Computed properties of LaPtAs (P-6m2)

The starting structure is a guess, made by putting other elements into a known structure and scaling its cell.

We optimised the atoms and lattice with plane-wave r2SCAN in our DFT code, keeping the symmetry. For comparison we relaxed it with PBEsol (our DFT code).

Computing times, on virtual CPUs of a shared AMD EPYC server
Method | k-points | One run
r2SCAN (our DFT code) | 10×10×10 | 29 s on 1 CPU
PBEsol (our DFT code) | 10×10×10 | 21 s on 1 CPU
rSCAN (GPAW) | 10×10×10 | not given
HSE06 (our DFT code) | 8×8×8 | 56 s on 2 CPUs
HSEsol (our DFT code) | 8×8×8 | 56 s on 2 CPUs
RPA@r2SCAN (VASP) | n/a | not given
One run is the wall time to compute the 3-atom cell from scratch, at fixed geometry with those k-points, plus any analysis of its bands, orbitals and charges, which differs between methods. The RPA's time for a cell covers about twenty starts of its program, on the primitive cell and several k-meshes, which count as one run.

The plasma energy is the unscreened one, from the bands' slopes on the Fermi surface, which was sampled on a fine grid of its own, and not on the k-mesh. It is not the plasmon's energy, which is shifted by transitions between bands. Among metals that have been measured, Drude fits to optical data mostly come within 10% of such values for simple and noble metals. They are up to about 40% lower for transition metals and their compounds, and lower still for strongly correlated ones. The mean over directions is a root mean square. Spin-orbit coupling can matter with Pt: in tests on metals with 5d elements, it lowered the plasma energy by 5% typically and 17% at most. The product ρλ of resistivity and mean free path follows from the Fermi surface alone, which was sampled on a fine grid of its own, and not on the k-mesh. It assumes one mean free path λ for all electrons, and gives neither ρ nor λ by itself. The smaller it is, the less resistivity a thin film's or wire's surfaces add. As a guide to real films it is rough: among metals that have been measured, fits to resistivity against thickness match it for some, and are larger for most, at times tenfold. The mean over directions is a harmonic one. Spin-orbit coupling can matter with Pt: in tests on W and Pt, it raised ρλ by 10 to 25%.

The crystal is hexagonal (P-6m2). Its primitive cell in JSON:
{"lattice_angstrom": [[4.3651, 0.0, 0.0], [-2.1826, 3.7803, 0.0], [0.0, 0.0, 4.105]], "species": ["As", "La", "Pt"], "fractional": [[0.6667, 0.3333, 0.5], [0.0, 0.0, 0.0], [0.3333, 0.6667, 0.5]]}

Formation energy (eV/atom): r2SCAN gives −1.473, PBEsol gives −1.300
Volume per atom (Å³): r2SCAN gives 22.58, PBEsol gives 21.86
Drude plasma energy (mean over directions), in eV: r2SCAN gives 2.38, PBEsol gives 2.72
Resistivity times mean free path, ρλ (mean over directions), in 10⁻¹⁶ Ω m²: r2SCAN gives 37.5, PBEsol gives 29.2

It has no band gap in r2SCAN. It has none in HSE06 or HSEsol either. VdW-DF2 in the program VASP disagrees on the volume per atom, giving 25.01 Å³.

At 0 K, PBEsol finds it unstable, with imaginary vibration at the zone centre (down to 31i cm⁻¹). The RPA's numerical error is about 5 meV per atom in a crystal with a clear gap and 15 in one without, or at times three times that, so it doesn't resolve smaller differences. In RPA@r2SCAN (VASP), at the r2SCAN geometry, this crystal's formation energy from the elements is −1.355 eV/atom.